Relaxed structures from a DFT study of a Ge dangling bond (backed by two Ge and one O) near the interface of SiO2 on Ge(001)

They can include metastable forms and reference structures, such as a clean host or a free molecule. Learned potentials proposed many of the starting structures, and made any amorphous part.

A reaction's end (Ge96H5O72Si30, net moment 1 μB), relaxed in r2SCAN:
203
Lattice="11.3532 0 0 0 11.3532 0 -0.0758 -0.4005 28.642" pbc="T T T"
O 0.001 5.685 0.358
O 5.66 11.21 0.366
Ge 9.849 10.105 0.635
Ge 6.959 6.855 0.793
Ge 10.289 4.364 0.872
Ge 3.664 3.684 1.043
Ge 4.531 10.038 1.049
Ge 6.713 1.105 1.053
Ge 2.023 1.84 1.103
Ge 1.151 6.778 1.147
Ge 8.447 5.45 2.149
Ge 11.186 8.567 2.15
Ge 0.069 2.729 2.288
Ge 5.674 8.323 2.308
Ge 8.456 11.26 2.271
Ge 5.475 2.718 2.362
Ge 2.723 5.453 2.429
Ge 2.873 11.283 2.368
Ge 9.831 7.01 3.574
Ge 1.345 9.828 3.638
Ge 9.913 1.317 3.65
Ge 7.038 4.102 3.653
Ge 4.206 6.931 3.702
Ge 7.112 9.763 3.714
Ge 4.237 1.261 3.878
Ge 1.332 4.103 3.876
Ge 8.467 2.705 5.081
Ge 5.649 5.531 5.106
Ge 11.234 5.609 5.103
Ge 8.491 8.348 5.127
Ge 2.759 8.384 5.068
Ge 11.309 11.236 5.092
Ge 2.782 2.681 5.235
Ge 5.684 11.169 5.171
Ge 7.087 1.276 6.547
Ge 9.843 4.16 6.512
Ge 1.349 6.983 6.526
Ge 7.045 6.951 6.534
Ge 4.185 9.773 6.524
Ge 9.905 9.795 6.522
Ge 1.34 1.265 6.579
Ge 4.231 4.13 6.561
Ge 11.27 2.731 7.922
Ge 2.78 5.552 7.94
Ge 5.607 8.357 7.929
Ge 5.643 2.695 7.959
Ge 8.447 5.544 7.967
Ge 11.309 8.398 7.969
Ge 2.778 11.198 7.958
Ge 8.484 11.201 7.952
Ge 9.884 1.301 9.343
Ge 1.356 4.118 9.349
Ge 7.022 9.779 9.343
Ge 4.209 1.266 9.364
Ge 7.045 4.12 9.384
Ge 4.206 6.957 9.365
Ge 9.877 6.964 9.38
Ge 1.364 9.813 9.399
Ge 11.286 -0.086 10.78
Ge 2.768 2.682 10.764
Ge 8.454 2.673 10.77
Ge 5.617 5.535 10.787
Ge 11.306 5.534 10.781
Ge 2.805 8.389 10.771
Ge 8.43 8.385 10.782
Ge 5.621 11.186 10.783
Ge 7.063 1.236 12.196
Ge 1.357 1.293 12.237
Ge 4.194 4.091 12.168
Ge 9.877 4.078 12.171
Ge 1.398 6.973 12.161
Ge 7.021 6.963 12.222
Ge 4.195 9.794 12.234
Ge 9.808 9.889 12.165
Ge 11.282 8.466 13.445
Ge 5.59 2.606 13.55
Ge 8.443 5.477 13.561
Ge 2.839 5.558 13.573
Ge 2.737 -0.163 13.665
Ge 8.483 -0.075 13.735
Ge -0.024 2.758 13.652
Ge 5.607 8.391 13.674
Ge 9.942 6.959 14.78
Ge 7.006 4.007 14.929
Ge 4.17 1.251 15.048
Ge 1.369 4.252 15.033
Ge 1.34 9.702 15.043
Ge 4.179 6.972 15.085
Ge 7.011 9.803 15.116
Ge 10.291 1.533 15.526
Ge 0.395 6.189 16.202
Ge 8.678 8.401 16.232
Ge 3.025 2.998 16.298
Ge 5.474 5.28 16.306
Ge 2.26 7.843 16.318
Ge 5.552 -0.133 16.523
H 0.064 2.1 16.488
Ge 8.65 3.038 16.451
Ge 11.034 10.764 16.543
O 9.648 4.511 16.559
O 4.194 4.202 16.882
O 9.908 9.472 16.887
O 6.655 0.972 17.367
H 9.478 5.035 17.354
O 8.25 7.535 17.705
O 6.425 5.624 17.781
O 11 6.282 17.834
H 2.544 8.234 17.767
O 4.618 10.42 17.829
O 2.461 2.338 17.855
O 5.693 8.057 18.119
O 0.006 -0.149 18.238
O 8.276 2.78 18.171
Si 6.912 7.027 18.435
Si 6.991 1.918 18.643
O 1.244 4.505 18.721
Si 5.183 9.361 18.926
O 5.769 2.893 18.998
Si 2.211 3.285 19.136
Si 0.214 5.643 19.202
O 8.98 10.583 19.364
Si 10.586 10.683 19.567
O 3.538 3.983 19.707
O 6.445 9.957 19.716
O 7.271 1.075 19.985
O 0.934 6.845 20.01
O 7.272 6.982 20.033
O 4.067 8.888 19.98
O 11.064 9.192 19.962
O 10.392 4.966 20.077
Si 5.044 3.721 20.158
Si 7.648 10.879 20.219
O 1.604 2.425 20.364
O 5.629 5.173 20.456
O 10.899 0.352 20.78
Si 0.546 8.172 20.852
Si 6.902 5.848 21.144
O 9.616 2.635 21.156
Si 9.609 4.249 21.293
O 8.091 4.769 21.267
Si 3.437 8.402 21.38
O 1.897 8.898 21.379
O 3.414 6.777 21.508
O 5.108 2.956 21.584
O 7.863 10.616 21.791
Si 10.47 1.45 21.878
Si 1.628 2.91 21.916
O 1.693 4.558 21.868
O 11.085 7.659 22.159
Si 2.7 5.696 22.494
O 0.374 2.17 22.591
O 6.504 6.364 22.637
O 4.251 9.08 22.603
O 10.334 4.611 22.701
O 2.889 2.43 22.789
Si 4.264 3.266 22.933
O 9.667 0.69 23.06
Si 8.191 0.059 23.161
O 3.898 4.832 23.172
O 7.179 1.297 23.392
O 1.811 6.583 23.52
O 4.865 0.145 23.576
Si 0.394 7.381 23.615
Si 4.376 10.002 23.927
O 8.355 5.345 24.129
Si 5.81 1.27 24.243
O 5.115 2.722 24.17
Si 9.938 5.124 24.177
Si 7.082 6.309 24.162
O 0.623 8.825 24.287
O 7.994 10.369 24.378
O 10.724 6.5 24.489
O 7.549 7.801 24.536
O 2.922 10.157 24.598
O 5.514 9.392 24.917
Si 7.116 9.236 25.125
Si 1.653 9.489 25.321
O 10.239 4.085 25.383
O 6.154 5.712 25.374
O 6.108 0.993 25.816
O 8.315 2.417 26.062
O 0.832 10.574 26.208
O 2.232 8.308 26.265
Si 9.225 3.661 26.575
H 9.679 7.911 26.629
O 7.528 9.264 26.701
Si 6.897 2.042 26.768
Si 6.563 4.97 26.779
O 6.035 3.432 26.852
O 8.196 4.896 26.918
Si 8.681 8.491 27.553
Si 0.837 10.852 27.808
O 9.973 3.218 27.929
Si 2.467 8.344 27.855
O 1.703 0.836 28.075
O 5.964 5.756 28.072
O 7.239 1.46 28.219
H 3.94 3.635 28.249
O 3.972 8.801 28.203
O 2.104 6.902 28.446
O 1.483 9.499 28.486
O 10.769 -0.325 28.557
O 8.096 7.396 28.568

A reaction's end (Ge96H5O72Si30, net moment 1 μB), relaxed in r2SCAN:
203
Lattice="11.3532 0 0 0 11.3532 0 -0.0758 -0.4005 28.642" pbc="T T T"
O 11.331 5.689 0.367
O 5.64 11.21 0.364
Ge 9.835 10.111 0.629
Ge 6.928 6.86 0.8
Ge 10.269 4.369 0.888
Ge 6.693 1.107 1.048
Ge 3.645 3.686 1.046
Ge 4.508 10.039 1.046
Ge 2.001 1.843 1.104
Ge 1.132 6.785 1.145
Ge 8.424 5.457 2.158
Ge 11.167 8.571 2.152
Ge 0.05 2.729 2.299
Ge 5.646 8.326 2.317
Ge 8.439 11.261 2.268
Ge 5.456 2.719 2.364
Ge 2.703 5.457 2.429
Ge 2.853 11.285 2.369
Ge 9.811 7.015 3.579
Ge 1.325 9.831 3.642
Ge 9.89 1.317 3.656
Ge 7.017 4.104 3.658
Ge 4.182 6.93 3.709
Ge 7.092 9.765 3.714
Ge 4.218 1.262 3.879
Ge 1.315 4.106 3.881
Ge 8.445 2.706 5.089
Ge 5.627 5.53 5.116
Ge 11.212 5.609 5.111
Ge 2.735 8.384 5.076
Ge 8.47 8.351 5.135
Ge 11.289 11.236 5.1
Ge 2.766 2.682 5.243
Ge 5.664 11.169 5.176
Ge 9.821 4.158 6.521
Ge 1.326 6.981 6.535
Ge 7.024 6.952 6.54
Ge 4.164 9.772 6.527
Ge 9.886 9.794 6.531
Ge 1.32 1.266 6.584
Ge 7.066 1.276 6.555
Ge 4.214 4.128 6.573
Ge 11.253 2.731 7.936
Ge 5.588 8.361 7.939
Ge 5.624 2.69 7.979
Ge 2.759 5.549 7.954
Ge 8.423 5.542 7.977
Ge 11.285 8.39 7.985
Ge 2.755 11.193 7.966
Ge 8.467 11.202 7.965
Ge 4.178 1.26 9.373
Ge 9.867 1.3 9.357
Ge 1.336 4.117 9.366
Ge 7.029 4.117 9.402
Ge 4.183 6.96 9.37
Ge 9.851 6.957 9.394
Ge 1.342 9.807 9.408
Ge 7.003 9.783 9.352
Ge 11.271 -0.09 10.802
Ge 2.744 2.673 10.79
Ge 8.452 2.679 10.8
Ge 5.589 5.535 10.801
Ge 11.28 5.526 10.802
Ge 2.782 8.384 10.794
Ge 8.407 8.383 10.8
Ge 5.598 11.193 10.794
Ge 7.019 1.255 12.195
Ge 4.177 4.086 12.18
Ge 9.882 4.074 12.218
Ge 1.363 6.971 12.175
Ge 6.989 6.961 12.233
Ge 4.177 9.795 12.241
Ge 9.796 9.874 12.175
Ge 1.331 1.286 12.271
Ge 11.271 8.472 13.492
Ge 5.646 2.697 13.606
Ge 2.779 5.513 13.584
Ge 8.392 5.452 13.585
Ge 2.746 -0.159 13.691
Ge 8.408 -0.1 13.715
Ge 11.233 2.648 13.739
Ge 5.561 8.37 13.697
Ge 9.896 6.95 14.783
Ge 4.201 1.291 15.033
Ge 7.188 3.907 15.076
Ge 1.312 4.188 15.052
Ge 4.143 6.917 15.081
Ge 1.329 9.737 15.082
Ge 6.965 9.792 15.128
Ge 9.688 1.379 15.247
Ge 0.355 6.156 16.186
Ge 8.674 8.43 16.243
Ge 3.044 3.015 16.302
Ge 5.536 5.239 16.305
Ge 2.227 7.825 16.334
Ge 10.932 10.9 16.435
Ge 5.567 -0.079 16.533
Ge 9.248 3.44 16.794
O 9.944 9.5 16.83
O 4.201 4.227 16.89
O 6.72 0.965 17.383
O 6.407 5.703 17.793
O 10.874 6.059 17.767
O 8.253 7.627 17.751
H 2.513 8.168 17.794
O 4.59 10.489 17.822
O 2.467 2.37 17.859
O 5.698 8.148 18.098
O 11.255 -0.046 18.182
H 11.204 1.679 18.213
O 10.94 2.624 18.249
O 8.307 2.869 18.224
Si 6.899 7.103 18.439
Si 7.048 1.962 18.616
O 1.442 4.682 18.729
Si 5.148 9.425 18.917
H 10.39 2.678 19.045
O 5.789 2.893 18.978
Si 2.228 3.336 19.128
Si 0.229 5.644 19.156
O 8.922 10.551 19.334
Si 10.519 10.723 19.521
O 3.575 3.9 19.795
O 6.365 10.046 19.757
O 0.853 6.944 19.884
O 4.029 8.908 19.948
O 11.067 9.275 19.941
O 7.332 1.13 19.976
O 7.213 7.066 20.05
O 10.511 4.91 20.111
Si 5.103 3.696 20.174
Si 7.619 10.92 20.214
O 1.525 2.497 20.324
O 5.673 5.16 20.45
O 10.816 0.428 20.712
Si 0.521 8.217 20.812
Si 6.906 5.899 21.14
O 9.602 2.686 21.167
Si 9.644 4.303 21.323
O 8.161 4.895 21.253
Si 3.416 8.418 21.354
O 1.877 8.914 21.359
O 3.392 6.791 21.474
O 5.21 2.959 21.617
O 7.86 10.65 21.783
Si 10.451 1.484 21.875
Si 1.616 2.942 21.882
O 1.672 4.587 21.874
O 11.086 7.667 22.123
Si 2.698 5.713 22.48
O 0.381 2.173 22.572
O 6.494 6.376 22.644
O 4.231 9.09 22.581
O 2.909 2.443 22.695
O 10.353 4.62 22.743
Si 4.279 3.274 22.907
O 9.659 0.715 23.055
O 3.902 4.84 23.14
Si 8.179 0.085 23.158
O 7.171 1.323 23.401
O 1.817 6.61 23.506
O 4.868 0.149 23.562
Si 0.397 7.407 23.587
Si 4.37 10.007 23.908
O 8.356 5.365 24.139
Si 5.794 1.281 24.242
O 5.069 2.719 24.183
Si 9.941 5.159 24.206
Si 7.077 6.325 24.165
O 0.624 8.855 24.252
O 7.986 10.387 24.368
O 10.725 6.542 24.48
O 7.553 7.816 24.533
O 2.923 10.169 24.593
O 5.508 9.393 24.895
Si 7.11 9.251 25.114
Si 1.645 9.505 25.306
O 10.236 4.131 25.421
O 6.148 5.73 25.376
O 6.1 1.003 25.814
O 8.304 2.441 26.064
O 0.823 10.588 26.196
O 2.211 8.319 26.252
Si 9.21 3.683 26.593
H 9.642 7.894 26.638
O 7.514 9.283 26.692
Si 6.884 2.056 26.765
O 6.021 3.445 26.847
Si 6.545 4.984 26.783
O 8.177 4.915 26.936
Si 8.652 8.499 27.555
Si 2.443 8.349 27.844
Si 0.819 10.861 27.797
O 9.946 3.223 27.948
O 1.684 0.844 28.074
O 5.937 5.765 28.075
O 7.219 1.469 28.217
O 3.949 8.799 28.2
H 3.919 3.637 28.251
O 2.07 6.907 28.431
O 10.749 -0.32 28.543
O 1.462 9.506 28.474
O 8.05 7.427 28.583

A reaction's end (Ge96H5O72Si30, net moment 1 μB), relaxed in r2SCAN:
203
Lattice="11.3532 0 0 0 11.3532 0 -0.0758 -0.4005 28.642" pbc="T T T"
O 11.319 5.711 0.359
O 5.628 11.233 0.355
Ge 9.818 10.132 0.624
Ge 6.92 6.873 0.792
Ge 10.256 4.389 0.873
Ge 6.68 1.131 1.04
Ge 3.63 3.705 1.038
Ge 4.496 10.059 1.034
Ge 1.988 1.861 1.094
Ge 1.119 6.805 1.14
Ge 8.411 5.47 2.149
Ge 11.153 8.592 2.143
Ge 0.036 2.751 2.286
Ge 5.636 8.346 2.302
Ge 8.423 11.285 2.261
Ge 5.441 2.739 2.356
Ge 2.688 5.476 2.422
Ge 2.841 11.304 2.359
Ge 9.877 1.34 3.648
Ge 9.797 7.033 3.569
Ge 1.312 9.851 3.634
Ge 7.003 4.121 3.651
Ge 4.171 6.952 3.699
Ge 7.078 9.786 3.705
Ge 4.204 1.281 3.872
Ge 1.301 4.125 3.873
Ge 8.431 2.726 5.082
Ge 5.615 5.551 5.104
Ge 11.199 5.63 5.101
Ge 2.724 8.404 5.066
Ge 8.457 8.372 5.123
Ge 11.275 11.257 5.088
Ge 2.752 2.702 5.233
Ge 5.65 11.19 5.167
Ge 7.053 1.296 6.548
Ge 9.805 4.184 6.513
Ge 1.314 7.002 6.527
Ge 7.01 6.974 6.53
Ge 4.149 9.794 6.52
Ge 9.873 9.816 6.521
Ge 1.303 1.288 6.574
Ge 4.202 4.149 6.563
Ge 11.235 2.753 7.92
Ge 2.749 5.57 7.941
Ge 5.574 8.38 7.926
Ge 5.612 2.713 7.966
Ge 8.41 5.57 7.969
Ge 11.274 8.414 7.974
Ge 2.735 11.214 7.953
Ge 8.455 11.221 7.953
Ge 9.855 1.321 9.347
Ge 1.318 4.141 9.35
Ge 6.991 9.799 9.34
Ge 4.162 1.28 9.357
Ge 7.018 4.141 9.391
Ge 4.171 6.982 9.363
Ge 9.839 6.987 9.39
Ge 1.328 9.828 9.405
Ge 11.258 -0.065 10.793
Ge 2.723 2.691 10.764
Ge 8.44 2.702 10.781
Ge 5.582 5.559 10.788
Ge 11.273 5.554 10.788
Ge 2.771 8.404 10.782
Ge 8.398 8.414 10.799
Ge 5.573 11.2 10.766
Ge 4.138 4.123 12.147
Ge 6.983 1.28 12.154
Ge 9.875 4.096 12.199
Ge 1.35 7.001 12.173
Ge 6.979 6.984 12.231
Ge 4.165 9.811 12.236
Ge 9.785 9.911 12.187
Ge 1.328 1.302 12.263
Ge 5.578 2.687 13.541
Ge 11.264 8.5 13.491
Ge 2.765 5.539 13.573
Ge 8.411 5.483 13.57
Ge 2.737 -0.145 13.684
Ge 8.333 -0.081 13.688
Ge 11.264 2.708 13.712
Ge 5.552 8.389 13.691
Ge 9.905 6.974 14.796
Ge 4.186 1.298 15.036
Ge 7.085 3.951 14.956
Ge 9.774 1.317 15.149
Ge 1.33 4.211 15.071
Ge 4.146 6.924 15.079
Ge 1.341 9.742 15.092
Ge 6.951 9.802 15.14
Ge 0.367 6.171 16.198
Ge 8.684 8.464 16.237
Ge 3.052 3.029 16.31
Ge 5.537 5.251 16.316
Ge 2.239 7.831 16.343
Ge 5.561 -0.065 16.541
Ge 10.976 10.909 16.459
H 9.395 4.43 16.559
O 9.94 9.541 16.834
O 4.213 4.239 16.911
Ge 9.484 2.965 16.953
O 6.695 1.023 17.362
O 11.126 2.797 17.604
O 8.257 7.681 17.748
O 6.473 5.704 17.762
O 10.873 6.021 17.761
H 2.52 8.184 17.801
O 2.521 2.369 17.869
O 4.627 10.498 17.854
H 11.271 1.915 17.992
O 5.677 8.114 18.09
O 11.221 0.038 18.186
O 8.445 2.672 18.337
Si 6.918 7.113 18.429
Si 7.055 1.93 18.656
O 1.49 4.709 18.745
Si 5.159 9.397 18.926
O 5.91 3.008 18.978
Si 2.254 3.345 19.126
Si 0.222 5.611 19.159
O 8.911 10.628 19.349
Si 10.514 10.777 19.529
O 3.608 3.849 19.817
O 6.402 9.937 19.781
O 0.796 6.943 19.875
O 4.016 8.905 19.941
O 11.055 9.306 19.895
O 7.163 1.066 20.012
O 7.251 7.078 20.032
O 10.512 4.849 20.095
Si 5.149 3.741 20.177
Si 7.596 10.889 20.248
O 1.48 2.516 20.283
O 5.644 5.237 20.433
O 10.833 0.424 20.755
Si 0.485 8.236 20.782
Si 6.912 5.922 21.125
O 9.53 2.656 21.249
O 8.143 4.887 21.22
Si 9.622 4.271 21.306
Si 3.389 8.42 21.343
O 1.852 8.919 21.326
O 3.367 6.794 21.462
O 5.282 3.024 21.627
Si 1.607 2.946 21.844
O 7.869 10.637 21.813
Si 10.442 1.483 21.907
O 1.659 4.591 21.852
O 11.051 7.71 22.106
Si 2.674 5.718 22.468
O 0.385 2.188 22.568
O 2.934 2.444 22.601
O 6.501 6.402 22.628
O 4.198 9.094 22.574
O 10.339 4.645 22.715
Si 4.285 3.289 22.88
O 9.673 0.695 23.095
O 3.877 4.846 23.134
Si 8.184 0.084 23.185
O 7.169 1.322 23.407
O 1.781 6.619 23.481
O 4.866 0.144 23.555
Si 0.368 7.428 23.564
Si 4.355 10.007 23.902
O 8.339 5.362 24.123
Si 5.784 1.284 24.235
O 5.042 2.714 24.168
Si 9.927 5.17 24.179
Si 7.072 6.336 24.153
O 0.612 8.869 24.24
O 7.974 10.395 24.401
O 10.695 6.563 24.456
O 7.553 7.822 24.534
O 2.912 10.179 24.593
O 5.493 9.383 24.886
Si 7.092 9.249 25.122
Si 1.629 9.516 25.298
O 10.226 4.146 25.4
O 6.134 5.743 25.359
O 6.084 1.019 25.812
O 8.291 2.458 26.054
O 2.19 8.329 26.247
O 0.808 10.601 26.188
Si 9.2 3.702 26.574
H 9.635 7.919 26.631
O 7.479 9.268 26.705
Si 6.872 2.075 26.756
O 6.009 3.464 26.838
Si 6.535 5.002 26.767
O 8.167 4.934 26.918
Si 8.641 8.507 27.556
Si 2.429 8.367 27.837
Si 0.804 10.876 27.788
O 9.938 3.247 27.93
O 1.669 0.859 28.065
O 5.931 5.791 28.058
O 7.208 1.492 28.21
H 3.909 3.658 28.245
O 3.934 8.825 28.187
O 2.067 6.926 28.433
O 10.733 -0.302 28.533
O 1.446 9.522 28.469
O 8.067 7.425 28.593

A reaction's end (Ge96H5O72Si30, net moment 1 μB), relaxed in r2SCAN:
203
Lattice="11.3532 0 0 0 11.3532 0 -0.0758 -0.4005 28.642" pbc="T T T"
O 0.035 5.691 0.347
O 5.679 11.222 0.357
Ge 9.841 10.114 0.662
Ge 6.986 6.87 0.802
Ge 10.317 4.383 0.886
Ge 6.735 1.114 1.047
Ge 3.682 3.697 1.033
Ge 4.542 10.051 1.029
Ge 2.039 1.852 1.091
Ge 1.175 6.793 1.14
Ge 8.48 5.473 2.158
Ge 11.207 8.576 2.154
Ge 0.096 2.74 2.292
Ge 5.694 8.344 2.299
Ge 8.47 11.281 2.293
Ge 5.502 2.737 2.35
Ge 2.75 5.469 2.424
Ge 2.894 11.297 2.357
Ge 9.863 7.022 3.589
Ge 1.373 9.844 3.638
Ge 9.942 1.334 3.662
Ge 7.07 4.116 3.654
Ge 4.238 6.944 3.701
Ge 7.129 9.775 3.723
Ge 4.267 1.273 3.868
Ge 1.365 4.115 3.878
Ge 8.493 2.715 5.087
Ge 5.677 5.538 5.108
Ge 11.267 5.615 5.112
Ge 2.785 8.391 5.064
Ge 8.515 8.358 5.135
Ge 11.336 11.243 5.097
Ge 2.816 2.689 5.236
Ge 5.705 11.181 5.175
Ge 9.878 4.163 6.524
Ge 1.386 6.99 6.534
Ge 7.074 6.956 6.545
Ge 4.212 9.778 6.53
Ge 9.937 9.8 6.532
Ge 1.372 1.272 6.585
Ge 7.116 1.285 6.553
Ge 4.267 4.134 6.571
Ge 11.307 2.734 7.939
Ge 2.811 5.548 7.944
Ge 5.633 8.359 7.939
Ge 5.668 2.689 7.972
Ge 8.474 5.539 7.975
Ge -0.021 8.39 7.978
Ge 2.801 11.196 7.964
Ge 8.508 11.2 7.953
Ge 9.911 1.295 9.348
Ge 4.228 1.26 9.38
Ge 1.402 4.118 9.376
Ge 7.076 4.114 9.4
Ge 4.235 6.95 9.376
Ge 9.906 6.95 9.395
Ge 1.391 9.805 9.409
Ge 7.055 9.78 9.355
Ge 11.309 -0.095 10.783
Ge 2.795 2.664 10.799
Ge 8.486 2.662 10.786
Ge -0.021 5.516 10.798
Ge 5.641 5.521 10.8
Ge 2.827 8.372 10.784
Ge 8.446 8.356 10.785
Ge 5.628 11.17 10.786
Ge 7.061 1.225 12.189
Ge 9.929 4.044 12.203
Ge 4.248 4.07 12.206
Ge 1.419 6.959 12.182
Ge 7.033 6.954 12.249
Ge 4.221 9.767 12.25
Ge 9.856 9.836 12.151
Ge 1.366 1.275 12.267
Ge -0.021 8.465 13.489
Ge 5.66 2.604 13.618
Ge 2.839 5.509 13.581
Ge 8.501 5.474 13.551
Ge 11.291 2.659 13.728
Ge 5.589 8.341 13.715
Ge 8.396 11.144 13.654
Ge 2.754 11.156 13.655
Ge 9.951 6.973 14.805
Ge 4.165 1.228 15.042
Ge 7.092 4.074 14.993
Ge 1.365 4.206 15.049
Ge 9.856 1.128 15.116
Ge 4.157 6.92 15.131
Ge 1.377 9.723 15.113
Ge 6.988 9.752 15.168
Ge 0.434 6.195 16.191
Ge 3.034 2.967 16.311
Ge 8.706 8.408 16.287
Ge 8.535 2.701 16.444
Ge 5.491 5.262 16.36
Ge 2.276 7.851 16.391
Ge 5.484 -0.179 16.534
Ge 11.017 10.811 16.503
O 10.143 3.726 16.861
O 4.263 4.106 16.897
O 9.982 9.443 16.927
H 10.19 4.685 17.287
O 6.502 0.997 17.408
H 10.699 3.182 17.442
O 6.467 5.591 17.829
O 10.783 5.921 17.751
O 8.265 7.565 17.775
O 2.396 2.338 17.867
H 2.535 8.174 17.86
O 4.583 10.358 17.857
O 5.685 7.995 18.136
O 11.274 0 18.192
O 8.267 2.595 18.202
Si 6.934 7.004 18.478
Si 6.897 1.882 18.709
O 1.082 4.381 18.841
Si 5.174 9.301 18.936
O 5.79 2.977 19.068
Si 2.199 3.26 19.174
Si 0.066 5.572 19.223
O 8.929 10.67 19.333
Si 10.538 10.762 19.516
O 3.504 4.083 19.604
O 6.45 9.877 19.717
O 0.765 6.885 19.838
O 11.021 9.266 19.898
O 7.108 1.022 20.049
O 4.071 8.834 19.999
O 10.252 4.976 20.144
O 7.277 6.958 20.083
Si 4.971 3.793 20.171
Si 7.604 10.851 20.231
O 1.751 2.362 20.442
O 5.542 5.235 20.532
O 10.872 0.406 20.744
Si 0.477 8.199 20.762
O 9.531 2.626 21.203
Si 6.843 5.866 21.212
O 1.848 8.887 21.274
Si 9.504 4.236 21.371
O 7.979 4.73 21.36
Si 3.384 8.393 21.381
O 3.333 6.772 21.524
O 4.924 2.984 21.569
O 7.873 10.563 21.789
Si 10.428 1.449 21.886
O 1.675 4.542 21.871
Si 1.626 2.894 21.975
O 11.063 7.671 22.093
Si 2.646 5.697 22.53
O 0.328 2.183 22.581
O 4.154 9.095 22.617
O 10.273 4.61 22.746
O 6.454 6.405 22.697
O 2.821 2.46 22.959
Si 4.207 3.292 22.99
O 9.664 0.643 23.059
Si 8.18 0.025 23.156
O 3.848 4.86 23.234
O 7.174 1.275 23.344
O 1.73 6.578 23.528
O 4.843 0.167 23.562
Si 0.339 7.423 23.576
Si 4.329 10.033 23.931
O 5.158 2.748 24.149
Si 5.818 1.277 24.217
Si 9.888 5.17 24.212
O 8.301 5.356 24.168
Si 7.029 6.323 24.227
O 0.61 8.867 24.231
O 10.636 6.581 24.449
O 7.965 10.357 24.381
O 7.502 7.807 24.615
O 2.884 10.216 24.611
O 5.472 9.415 24.911
Si 7.069 9.259 25.161
Si 1.612 9.519 25.31
O 10.234 4.16 25.425
O 6.107 5.711 25.429
O 6.134 0.996 25.784
O 8.328 2.44 26.05
O 2.198 8.333 26.243
O 0.778 10.587 26.202
Si 9.22 3.684 26.602
H 9.664 8.039 26.6
O 7.482 9.331 26.732
Si 6.915 2.036 26.757
Si 6.539 4.956 26.826
O 6.031 3.41 26.862
O 8.171 4.898 26.947
Si 8.655 8.546 27.557
Si 2.46 8.37 27.835
Si 0.811 10.868 27.805
O 9.969 3.23 27.947
O 1.685 0.849 28.063
O 5.947 5.715 28.135
O 7.27 1.432 28.194
H 3.947 3.651 28.237
O 3.965 8.838 28.169
O 2.114 6.924 28.427
O 8.08 7.366 28.474
O 1.471 9.516 28.47
O 10.748 -0.316 28.558
